Relaxed structures from a DFT study of interstitial F in amorphous In-Ga-Zn oxide (In:Ga:Zn = 2:2:1)

They can include metastable forms and reference structures, such as a clean host or a free molecule. Learned potentials proposed many of the starting structures, and made any amorphous part.

A periodic cell (FGa28In28O98Zn14, charge -1), relaxed in r2SCAN:
169
Lattice="12.855 0 0 0 12.855 0 0 0 12.855" pbc="T T T"
Ga 9.973 2.943 0.04
O 5.302 3.675 0.258
O 10.768 7.583 0.338
Zn 7.85 9.658 0.336
O 1.14 7.512 0.363
O 9.637 4.732 0.505
O 8.404 2.246 0.665
O 11.64 2.609 0.835
Ga 0.47 3.574 0.842
In 7.399 4.519 0.801
O 8.179 11.62 0.784
O 3.343 9.122 1.11
O 5.859 9.943 1.14
O 3.715 0.721 1.218
O 1.13 10.417 1.219
O 12.73 0.068 1.386
Ga 1.821 0.565 1.42
O 10.905 10.674 1.387
In 6.09 11.932 1.453
In 5.242 2.11 1.606
O 12.787 5.147 1.639
O 3.211 5.392 1.755
Ga 1.487 8.675 1.804
O 1.565 2.475 1.905
Zn 10.886 5.003 2.004
O 8.472 8.932 2.027
Ga 11.546 1.246 2.184
O 7.502 6.122 2.16
In 10.596 8.507 2.24
Ga 12.611 11.116 2.158
O 9.867 0.563 2.541
O 6.573 0.76 2.591
O 6.887 3.49 2.616
Ga 4.427 9.667 2.562
Ga 7.155 7.854 2.745
In 9.265 11.364 2.68
Zn 1.403 5.706 2.799
In 8.362 1.982 2.884
Zn 4.241 6.468 2.931
O 12.595 9.057 2.865
O 5.337 8.085 2.999
O 9.756 3.681 3.248
O 10.503 6.579 3.205
O 2.024 7.519 3.224
O 4.788 11.463 3.161
O 1.984 12.826 3.199
O 4.317 2.597 3.428
Ga 2.544 2.984 3.434
O 12.103 1.987 3.756
In 8.633 5.454 3.84
O 12.201 11.758 3.837
O 10.078 9.809 3.922
O 3.001 9.923 3.972
O 7.697 11.489 4.021
O 2.344 4.665 4.25
Ga 3.029 11.773 4.306
In 5.899 3.618 4.481
O 12.647 5.084 4.542
O 5.137 5.698 4.545
O 7.784 7.447 4.515
In 6.03 12.832 4.48
In 0.491 0.52 4.66
Ga 2.104 8.523 4.793
O 7.307 1.745 4.912
Ga 11.43 6.383 4.89
In 11.966 9.985 4.884
O 1.747 2.315 5.025
In 11.05 3.3 5.017
Zn 9.252 8.499 5.172
O 4.128 0.021 5.468
O 7.436 4.769 5.466
O 10.098 5.27 5.541
Ga 1.032 4.129 5.668
O 11.169 8.002 5.668
O 1.633 11.933 5.717
O 3.316 7.596 5.817
Ga 8.153 11.327 5.806
O 0.763 9.094 5.913
In 3.652 5.432 5.958
Zn 3.304 1.76 6.14
O 9.416 12.667 6.109
O 4.777 3.124 6.202
In 6.536 6.695 6.163
F 12.008 0.87 6.266
Ga 8.464 1.412 6.324
O 9.518 2.899 6.393
O 6.546 12.003 6.415
O 8.58 9.718 6.499
O 12.442 3.444 6.671
Ga 8.806 4.705 6.878
O 11.364 10.471 6.892
O 2.055 4.859 7.025
Zn 4.753 11.659 6.996
O 5.738 8.394 7.244
O 8.34 6.62 7.286
Ga 12.323 8.383 7.347
Ga 3.871 8.494 7.321
O 5.15 5.473 7.531
O 12.782 6.621 7.539
O 3.455 10.285 7.596
In 1.276 11.198 7.604
Ga 5.766 3.702 7.701
In 10.855 12.58 7.726
O 2.214 1.752 7.773
Ga 9.819 9.765 7.849
Zn 11.906 4.941 7.957
O 8.131 1.143 8.093
O 7.562 3.907 8.105
In 0.149 2.065 8.343
Zn 1.599 6.247 8.412
O 10.645 8.222 8.427
O 10.03 4.974 8.499
O 12.816 12.632 8.51
O 3.185 7.436 8.63
O 0.485 9.472 8.585
Ga 9.483 6.791 8.701
O 10.794 1.641 8.787
O 4.875 12.408 8.83
O 5.324 2.4 8.92
Ga 6.462 8.511 8.979
O 9.823 11.232 9
In 3.498 1.22 9.212
In 8.989 2.781 9.201
O 0.192 4.022 9.222
O 8.13 9.202 9.156
In 6.624 0.519 9.257
O 2.334 12.103 9.432
O 6.459 6.801 9.604
In 4.473 6.263 9.716
In 3.795 10.708 9.842
O 5.198 9.265 10.121
Ga 8.517 10.661 10.169
O 1.687 6.146 10.395
Ga 0.307 9.501 10.401
O 0.249 1.734 10.578
O 9.396 6.845 10.625
Zn 11.221 1.581 10.712
O 7.459 1.93 10.658
O 4.193 4.481 10.668
O 7.421 11.973 10.677
In 0.801 12.662 10.708
Ga 0.693 4.657 10.822
In 5.763 3.16 11.045
O 2.076 9.521 11.023
O 4.118 1.548 11.11
O 10.082 3.214 11.052
O 12.112 8.157 11.074
O 12.442 11.044 11.175
Zn 7.351 6.631 11.294
Zn 10.12 5.169 11.392
Zn 2.246 7.616 11.531
Ga 10.304 8.239 11.474
O 7.308 4.754 11.611
O 9.506 9.904 11.628
O 12.046 5.344 11.738
O 4.095 7.026 11.828
O 10.133 0.456 11.893
O 4.199 11.191 11.917
In 7.991 0.527 12.238
O 7.02 8.232 12.235
Ga 4.024 0.19 12.311
O 1.602 3.975 12.302
In 5.027 8.899 12.321
In 10.814 11.46 12.363
O 2.011 12.695 12.468
In 3.56 4.973 12.635
Ga 12.423 6.898 12.613
Zn 2.431 10.643 12.713
O 5.941 0.557 12.831

A periodic cell (FGa28In28O98Zn14, charge -1), relaxed in HSE06:
169
Lattice="12.855 0 0 0 12.855 0 0 0 12.855" pbc="T T T"
Ga 9.973 2.939 0.047
O 5.288 3.65 0.27
O 10.759 7.624 0.308
O 1.115 7.53 0.357
Zn 7.828 9.655 0.357
O 9.642 4.722 0.516
O 8.411 2.237 0.673
O 11.641 2.599 0.835
In 7.406 4.498 0.824
O 8.17 11.62 0.803
Ga 0.48 3.555 0.853
O 3.342 9.127 1.102
O 5.843 9.959 1.109
O 3.72 0.71 1.22
O 1.143 10.434 1.237
O 12.742 0.075 1.414
Ga 1.828 0.555 1.435
O 10.899 10.7 1.367
In 6.099 11.932 1.467
In 5.232 2.098 1.62
O 12.809 5.089 1.694
O 3.246 5.429 1.733
Ga 1.476 8.688 1.796
O 1.583 2.463 1.906
Zn 10.904 4.984 2.02
O 8.47 8.892 2.02
Ga 11.551 1.25 2.197
O 7.491 6.089 2.185
In 10.585 8.499 2.228
Ga 12.6 11.112 2.152
Ga 4.432 9.665 2.546
O 9.871 0.573 2.554
O 6.563 0.763 2.6
O 6.884 3.473 2.625
Zn 1.462 5.718 2.746
In 9.281 11.384 2.673
Ga 7.168 7.826 2.76
O 12.564 9.069 2.829
In 8.359 1.975 2.894
Zn 4.306 6.449 2.922
O 5.355 8.088 2.974
O 10.498 6.574 3.197
O 1.987 7.545 3.216
O 4.812 11.449 3.157
O 2 12.831 3.216
O 9.751 3.671 3.262
O 4.312 2.625 3.42
Ga 2.535 2.977 3.447
O 12.105 1.976 3.772
O 12.221 11.738 3.841
In 8.632 5.432 3.853
O 10.074 9.81 3.894
O 3.021 9.926 3.975
O 7.728 11.505 4.015
O 2.318 4.664 4.24
Ga 3.038 11.77 4.313
In 5.897 3.607 4.488
O 7.78 7.425 4.527
In 6.043 12.819 4.479
O 12.591 5.03 4.596
O 5.13 5.68 4.555
In 0.495 0.505 4.659
Ga 2.107 8.532 4.782
O 7.325 1.725 4.907
Ga 11.408 6.369 4.884
In 11.953 9.969 4.865
O 1.752 2.309 5.034
In 11.061 3.301 5.028
Zn 9.248 8.503 5.153
O 4.143 0.012 5.459
O 7.426 4.755 5.469
O 10.069 5.272 5.535
O 11.163 7.99 5.648
Ga 1.027 4.112 5.672
O 1.648 11.941 5.732
O 3.311 7.607 5.816
Ga 8.162 11.328 5.8
O 0.746 9.083 5.878
In 3.641 5.455 5.954
Zn 3.308 1.752 6.149
O 9.412 12.661 6.146
F 11.997 0.829 6.244
O 4.81 3.085 6.208
In 6.544 6.673 6.183
Ga 8.47 1.41 6.329
O 9.523 2.896 6.383
O 6.547 11.98 6.389
O 8.584 9.718 6.482
O 12.456 3.409 6.697
Ga 8.807 4.692 6.881
O 11.362 10.438 6.878
O 2.053 4.872 7.006
Zn 4.764 11.665 6.998
O 5.74 8.373 7.245
O 8.328 6.597 7.305
Ga 12.316 8.404 7.327
Ga 3.879 8.495 7.319
O 5.151 5.459 7.507
O 12.771 6.643 7.561
O 3.471 10.283 7.609
In 1.288 11.228 7.613
Ga 5.777 3.698 7.7
In 10.869 12.572 7.728
O 2.226 1.756 7.798
Ga 9.812 9.76 7.834
Zn 11.93 4.932 7.961
O 8.089 1.167 8.089
O 7.571 3.904 8.114
In 0.158 2.067 8.369
Zn 1.594 6.261 8.408
O 10.63 8.221 8.413
O 10.046 4.97 8.486
O 12.821 12.646 8.5
O 3.201 7.416 8.613
O 0.486 9.502 8.563
Ga 9.503 6.773 8.688
O 10.774 1.627 8.79
O 4.88 12.431 8.828
O 5.325 2.425 8.946
Ga 6.451 8.512 8.981
O 9.825 11.228 8.977
O 8.104 9.23 9.144
In 3.515 1.235 9.221
In 8.982 2.768 9.204
O 0.202 4.019 9.248
In 6.615 0.544 9.28
O 2.336 12.109 9.433
O 6.432 6.808 9.612
In 4.461 6.27 9.733
In 3.804 10.728 9.837
O 5.183 9.274 10.114
Ga 8.513 10.683 10.146
O 1.685 6.163 10.399
Ga 0.304 9.533 10.375
O 0.229 1.712 10.578
O 9.395 6.84 10.614
Zn 11.199 1.571 10.71
O 7.452 1.94 10.675
O 4.207 4.495 10.687
O 7.435 11.999 10.666
In 0.825 12.67 10.721
Ga 0.697 4.681 10.836
O 12.084 8.207 11.044
O 2.059 9.53 11.015
O 4.127 1.539 11.113
In 5.763 3.167 11.065
O 10.069 3.213 11.058
O 12.444 11.073 11.161
Zn 7.345 6.631 11.288
Zn 10.131 5.171 11.414
Ga 10.27 8.257 11.446
Zn 2.249 7.631 11.541
O 9.498 9.925 11.601
O 7.279 4.762 11.656
O 12.053 5.386 11.74
O 4.092 7.035 11.829
O 10.117 0.438 11.896
O 4.189 11.2 11.896
In 7.985 0.526 12.247
O 7.016 8.244 12.217
Ga 4.029 0.187 12.317
O 1.6 3.989 12.312
In 5.032 8.901 12.306
In 10.811 11.452 12.341
Ga 12.407 6.976 12.547
O 2.014 12.699 12.477
In 3.569 4.965 12.635
Zn 2.431 10.64 12.708
O 5.945 0.54 12.843
